Relaxed crystal structures

TiGa2Sn2 (P4/mmm), relaxed in r2SCAN:
{"group": "P4/mmm", "cell": {"a": 3.083, "c": 11.176}, "sites": [["Ti", "1a", 0, 0, 0], ["Ga", "2h", 0.5, 0.5, 0.1515], ["Sn", "2g", 0, 0, 0.3527]]}

TiGa2Sn2 (Fmmm), relaxed in r2SCAN:
{"group": "Fmmm", "cell": {"a": 8.473, "b": 8.832, "c": 6.185}, "sites": [["Ti", "4a", 0, 0, 0], ["Ga", "8d", 0.25, 0, 0.25], ["Sn", "8c", 0, 0.25, 0.25]]}

TiGa2Sn2 (Immm), relaxed in r2SCAN:
{"group": "Immm", "cell": {"a": 4.025, "b": 4.183, "c": 12.962}, "sites": [["Ti", "2a", 0, 0, 0], ["Ga", "4j", 0.5, 0, 0.1388], ["Sn", "4j", 0.5, 0, 0.3496]]}

PtGa2Sn2 (C2/c), no spin, relaxed in r2SCAN:
{"group": "C2/c", "cell": {"a": 6.022, "b": 11.602, "c": 6.027, "beta": 92.65}, "sites": [["Pt", "4e", 0, 0.7488, 0.75], ["Ga", "8f", 0.3047, 0.8735, 0.9432], ["Sn", "8f", 0.2016, 0.8926, 0.4492]]}

TiGa2Sn2 (P4/nmm), relaxed in r2SCAN:
{"group": "P4/nmm", "origin": 1, "cell": {"a": 3.848, "c": 27.863}, "sites": [["Ga", "2a", 0, 0, 0], ["Ti", "2c", 0, 0.5, 0.0769], ["Ga", "2c", 0, 0.5, 0.9211], ["Ga", "4f", 0, 0, 0.1552], ["Ti", "2c", 0, 0.5, 0.7695], ["Sn", "2c", 0, 0.5, 0.2528], ["Sn", "2c", 0, 0.5, 0.6682], ["Sn", "2c", 0, 0.5, 0.379], ["Sn", "2c", 0, 0.5, 0.4815]]}

TiGa2Sn2 (Cmmm), no spin, relaxed in r2SCAN:
{"group": "Cmmm", "cell": {"a": 55.029, "b": 3.886, "c": 4.006}, "sites": [["Ti", "4g", 0.2285, 0, 0], ["Ga", "4h", 0.734, 0, 0.5], ["Ga", "4g", 0.6951, 0, 0], ["Ga", "4h", 0.1951, 0, 0.5], ["Ti", "4g", 0.1616, 0, 0], ["Ga", "4h", 0.6574, 0, 0.5], ["Sn", "4g", 0.618, 0, 0], ["Sn", "4h", 0.0969, 0, 0.5], ["Sn", "4h", 0.0437, 0, 0.5], ["Sn", "4g", 0.5261, 0, 0]]}

TiGa2Sn2 (Immm), relaxed in r2SCAN:
{"group": "Immm", "cell": {"a": 3.941, "b": 3.968, "c": 217.242}, "sites": [["Ga", "2b", 0, 0.5, 0.5], ["Ga", "2d", 0.5, 0, 0.5], ["Ti", "4i", 0, 0, 0.0084], ["Ga", "4i", 0, 0, 0.5098], ["Ti", "4j", 0.5, 0, 0.0193], ["Ti", "4j", 0.5, 0, 0.0361], ["Ga", "4j", 0.5, 0, 0.5179], ["Ga", "4j", 0.5, 0, 0.5375], ["Ga", "4i", 0, 0, 0.0277], ["Ga", "4i", 0, 0, 0.5276], ["Ti", "4i", 0, 0, 0.5469], ["Ti", "4i", 0, 0, 0.5638], ["Ga", "4i", 0, 0, 0.0455], ["Ga", "4i", 0, 0, 0.0651], ["Ga", "4j", 0.5, 0, 0.0554], ["Ga", "4j", 0.5, 0, 0.5553], ["Ti", "4j", 0.5, 0, 0.5745], ["Ti", "4j", 0.5, 0, 0.5915], ["Ga", "4j", 0.5, 0, 0.0733], ["Ga", "4j", 0.5, 0, 0.0929], ["Ga", "4i", 0, 0, 0.083], ["Ga", "4i", 0, 0, 0.583], ["Ga", "4i", 0, 0, 0.102], ["Ga", "4i", 0, 0, 0.602], ["Ti", "4j", 0.5, 0, 0.1113], ["Sn", "4j", 0.5, 0, 0.6145], ["Sn", "4j", 0.5, 0, 0.1243], ["Sn", "4j", 0.5, 0, 0.63], ["Sn", "4j", 0.5, 0, 0.6432], ["Sn", "4j", 0.5, 0, 0.1474], ["Sn", "4j", 0.5, 0, 0.1605], ["Sn", "4j", 0.5, 0, 0.6648], ["Sn", "4j", 0.5, 0, 0.678], ["Sn", "4j", 0.5, 0, 0.1823], ["Sn", "4j", 0.5, 0, 0.1955], ["Sn", "4j", 0.5, 0, 0.6997], ["Sn", "4j", 0.5, 0, 0.7129], ["Sn", "4j", 0.5, 0, 0.2172], ["Sn", "4j", 0.5, 0, 0.2304], ["Sn", "4j", 0.5, 0, 0.7347], ["Sn", "4j", 0.5, 0, 0.7478]]}

TiGa2Sn2 (P2), relaxed in r2SCAN:
{"group": "P2", "cell": {"a": 6.328, "b": 46.484, "c": 6.352, "beta": 90.26}, "sites": [["Ga", "1d", 0.5, 0, 0.5], ["Ga", "2e", 0.3087, -0.0019, 0.0965], ["Ga", "2e", 0.118, -0.0036, 0.6964], ["Ga", "1a", 0, 0.0401, 0], ["Ti", "2e", 0.1924, 0.0391, 0.3745], ["Ti", "2e", 0.6227, 0.0403, 0.1931], ["Ga", "1d", 0.5, 0.0817, 0.5], ["Ga", "2e", 0.3181, 0.0819, 0.1062], ["Ga", "2e", 0.1034, 0.0816, 0.6813], ["Ga", "1a", 0, 0.1241, 0], ["Ti", "2e", 0.1959, 0.1238, 0.3722], ["Ti", "2e", 0.6293, 0.1236, 0.1967], ["Ga", "1d", 0.5, 0.1662, 0.5], ["Ga", "2e", 0.32, 0.1662, 0.1047], ["Ga", "2e", 0.105, 0.1662, 0.6803], ["Ga", "1a", 0, 0.2084, 0], ["Ti", "2e", 0.1959, 0.2087, 0.3724], ["Ti", "2e", 0.628, 0.2087, 0.1951], ["Ga", "1d", 0.5, 0.2504, 0.5], ["Ga", "2e", 0.3179, 0.2506, 0.105], ["Ga", "2e", 0.104, 0.2506, 0.6827], ["Ga", "1a", 0, 0.2931, 0], ["Ti", "2e", 0.1933, 0.2926, 0.3751], ["Ti", "2e", 0.6257, 0.2926, 0.1927], ["Ga", "1d", 0.5, 0.3299, 0.5], ["Ga", "2e", 0.3092, 0.3353, 0.1014], ["Ga", "2e", 0.1136, 0.336, 0.6881], ["Ga", "1a", 0, 0.3776, 0], ["Sn", "1c", 0.5, 0.3896, 0], ["Sn", "1b", 0, 0.388, 0.5], ["Sn", "2e", 0.2615, 0.4269, 0.2661], ["Sn", "1a", 0, 0.4621, 0], ["Sn", "1d", 0.5, 0.4675, 0.5], ["Sn", "2e", 0.757, 0.5013, 0.24], ["Sn", "1c", 0.5, 0.5383, 0], ["Sn", "1b", 0, 0.5376, 0.5], ["Sn", "2e", 0.2516, 0.5743, 0.2538], ["Sn", "1a", 0, 0.6104, 0], ["Sn", "1d", 0.5, 0.6115, 0.5], ["Sn", "2e", 0.7507, 0.6473, 0.2472], ["Sn", "1c", 0.5, 0.6842, 0], ["Sn", "1b", 0, 0.6836, 0.5], ["Sn", "2e", 0.2498, 0.7202, 0.2524], ["Sn", "1a", 0, 0.7565, 0], ["Sn", "1d", 0.5, 0.7571, 0.5], ["Sn", "2e", 0.7481, 0.7932, 0.2456], ["Sn", "1c", 0.5, 0.8309, 0], ["Sn", "1b", 0, 0.8289, 0.5], ["Sn", "2e", 0.2512, 0.8664, 0.261], ["Sn", "1a", 0, 0.9025, 0], ["Sn", "1d", 0.5, 0.9064, 0.5], ["Sn", "2e", 0.7007, 0.9432, 0.1663], ["Ga", "2e", 0.2028, 0.9551, 0.3655]]}

Ti2Ga3 (P4/m), no spin, relaxed in r2SCAN:
{"group": "P4/m", "cell": {"a": 6.237, "c": 3.979}, "sites": [["Ga", "1a", 0, 0, 0], ["Ti", "4j", 0.1962, 0.3728, 0], ["Ga", "1d", 0.5, 0.5, 0.5], ["Ga", "4k", 0.3174, 0.1042, 0.5]]}

TiGa2Sn2 (Pn-3m), relaxed in r2SCAN:
{"group": "Pn-3m", "origin": 1, "cell": {"a": 6.134}, "sites": [["Ti", "2a", 0, 0, 0], ["Ga", "4b", 0.25, 0.25, 0.25], ["Sn", "4c", 0.75, 0.75, 0.75]]}

TiGa2Sn2 (Amm2), relaxed in r2SCAN:
{"group": "Amm2", "cell": {"a": 3.959, "b": 3.988, "c": 203.965}, "sites": [["Ga", "2b", 0.5, 0, 0], ["Ga", "2a", 0, 0, 0.5], ["Ga", "2a", 0, 0, 0.0297], ["Ga", "2b", 0.5, 0, 0.5296], ["Ga", "2b", 0.5, 0, 0.0591], ["Ga", "2a", 0, 0, 0.559], ["Ga", "2a", 0, 0, 0.0884], ["Ga", "2b", 0.5, 0, 0.5885], ["Ga", "2b", 0.5, 0, 0.1178], ["Ga", "2a", 0, 0, 0.6178], ["Ga", "2a", 0, 0, 0.1472], ["Ga", "2b", 0.5, 0, 0.6471], ["Ga", "2b", 0.5, 0, 0.1766], ["Ga", "2a", 0, 0, 0.6765], ["Ga", "2a", 0, 0, 0.2059], ["Ga", "2b", 0.5, 0, 0.7059], ["Ti", "2a", 0, 0, 0.0094], ["Ga", "2b", 0.5, 0, 0.5107], ["Ti", "2b", 0.5, 0, 0.0207], ["Ti", "2b", 0.5, 0, 0.0386], ["Ga", "2a", 0, 0, 0.5193], ["Ga", "2a", 0, 0, 0.5401], ["Ti", "2b", 0.5, 0, 0.5501], ["Ti", "2b", 0.5, 0, 0.568], ["Ga", "2a", 0, 0, 0.0486], ["Ga", "2a", 0, 0, 0.0695], ["Ti", "2a", 0, 0, 0.5795], ["Ti", "2a", 0, 0, 0.5974], ["Ga", "2b", 0.5, 0, 0.078], ["Ga", "2b", 0.5, 0, 0.0988], ["Ti", "2a", 0, 0, 0.1089], ["Ti", "2a", 0, 0, 0.1267], ["Ga", "2b", 0.5, 0, 0.6074], ["Ga", "2b", 0.5, 0, 0.6282], ["Ti", "2b", 0.5, 0, 0.1382], ["Ti", "2b", 0.5, 0, 0.1561], ["Ga", "2a", 0, 0, 0.6368], ["Ga", "2a", 0, 0, 0.6576], ["Ti", "2b", 0.5, 0, 0.6676], ["Ti", "2b", 0.5, 0, 0.6855], ["Ga", "2a", 0, 0, 0.1661], ["Ga", "2a", 0, 0, 0.1869], ["Ti", "2a", 0, 0, 0.6969], ["Ti", "2a", 0, 0, 0.7148], ["Ga", "2b", 0.5, 0, 0.1956], ["Sn", "2b", 0.5, 0, 0.2183], ["Sn", "2a", 0, 0, 0.7289], ["Sn", "2b", 0.5, 0, 0.2347], ["Sn", "2b", 0.5, 0, 0.2488], ["Sn", "2a", 0, 0, 0.7531], ["Sn", "2a", 0, 0, 0.7671], ["Sn", "2b", 0.5, 0, 0.2716], ["Sn", "2b", 0.5, 0, 0.2857], ["Sn", "2a", 0, 0, 0.7902], ["Sn", "2a", 0, 0, 0.8042], ["Sn", "2b", 0.5, 0, 0.3087], ["Sn", "2b", 0.5, 0, 0.3227], ["Sn", "2a", 0, 0, 0.8272], ["Sn", "2a", 0, 0, 0.8413], ["Sn", "2b", 0.5, 0, 0.3458], ["Sn", "2b", 0.5, 0, 0.3598], ["Sn", "2a", 0, 0, 0.8643], ["Sn", "2a", 0, 0, 0.8784], ["Sn", "2b", 0.5, 0, 0.3829], ["Sn", "2b", 0.5, 0, 0.3969], ["Sn", "2a", 0, 0, 0.9014], ["Sn", "2a", 0, 0, 0.9155], ["Sn", "2b", 0.5, 0, 0.42], ["Sn", "2b", 0.5, 0, 0.434], ["Sn", "2a", 0, 0, 0.9385], ["Sn", "2a", 0, 0, 0.9525], ["Sn", "2b", 0.5, 0, 0.457], ["Sn", "2b", 0.5, 0, 0.471], ["Sn", "2a", 0, 0, 0.9754], ["Sn", "2a", 0, 0, 0.9901]]}

TiGa2Sn2 (Pmmn), relaxed in r2SCAN:
{"group": "Pmmn", "origin": 1, "cell": {"a": 3.941, "b": 3.986, "c": 108.038}, "sites": [["Ga", "2b", 0, 0.5, -0.0001], ["Ti", "2a", 0, 0, 0.0204], ["Ga", "2a", 0, 0, -0.019], ["Ga", "2b", 0, 0.5, 0.038], ["Ga", "2b", 0, 0.5, -0.0379], ["Ti", "2a", 0, 0, 0.0549], ["Ga", "2a", 0, 0, -0.0576], ["Ti", "2b", 0, 0.5, -0.0765], ["Ti", "2b", 0, 0.5, -0.1102], ["Ga", "2b", 0, 0.5, 0.0739], ["Ga", "2b", 0, 0.5, 0.1131], ["Ga", "2a", 0, 0, 0.0935], ["Ga", "2a", 0, 0, -0.0933], ["Ti", "2a", 0, 0, -0.1322], ["Ti", "2a", 0, 0, -0.1659], ["Ga", "2a", 0, 0, 0.1293], ["Ga", "2a", 0, 0, 0.1686], ["Ga", "2b", 0, 0.5, 0.1489], ["Ga", "2b", 0, 0.5, -0.1491], ["Ti", "2b", 0, 0.5, 0.1874], ["Ti", "2b", 0, 0.5, 0.2213], ["Ga", "2b", 0, 0.5, -0.1851], ["Ga", "2a", 0, 0, 0.2044], ["Ga", "2a", 0, 0, -0.2045], ["Sn", "2b", 0, 0.5, -0.2279], ["Sn", "2b", 0, 0.5, 0.2479], ["Sn", "2b", 0, 0.5, -0.2591], ["Sn", "2b", 0, 0.5, -0.2856], ["Sn", "2b", 0, 0.5, 0.2938], ["Sn", "2b", 0, 0.5, 0.3204], ["Sn", "2b", 0, 0.5, -0.3289], ["Sn", "2b", 0, 0.5, -0.3554], ["Sn", "2b", 0, 0.5, 0.3639], ["Sn", "2b", 0, 0.5, 0.3905], ["Sn", "2b", 0, 0.5, -0.399], ["Sn", "2b", 0, 0.5, -0.4255], ["Sn", "2b", 0, 0.5, 0.4341], ["Sn", "2b", 0, 0.5, 0.4606], ["Sn", "2b", 0, 0.5, -0.4692], ["Sn", "2b", 0, 0.5, -0.4957]]}

TiGa2Sn2 (C2/m), relaxed in r2SCAN:
{"group": "C2/m", "cell": {"a": 10.862, "b": 8.327, "c": 19.069, "beta": 105.32}, "sites": [["Ti", "4i", 0.0267, 0, 0.1994], ["Ti", "4i", 0.2234, 0, 0.083], ["Ti", "4i", 0.2768, 0, 0.9168], ["Ti", "4i", 0.4687, 0, 0.8017], ["Ga", "4e", 0.25, 0.25, 0], ["Ga", "4i", 0.0482, 0, 0.9473], ["Ga", "4i", 0.209, 0, 0.7697], ["Ga", "4i", 0.4512, 0, 0.0524], ["Ga", "8j", 0.1086, 0.2498, 0.1287], ["Ga", "8j", 0.1277, 0.2486, 0.8496], ["Sn", "4i", 0.0031, 0, 0.3522], ["Sn", "4i", 0.2347, 0, 0.4885], ["Sn", "4i", 0.3, 0, 0.2415], ["Sn", "4i", 0.4742, 0, 0.6263], ["Sn", "8j", 0.1207, 0.2442, 0.5685], ["Sn", "8j", 0.1601, 0.2593, 0.3024]]}

Sn (Pm-3m), no spin, relaxed in r2SCAN:
{"group": "Pm-3m", "cell": {"a": 3.056}, "sites": [["Sn", "1a", 0, 0, 0]]}
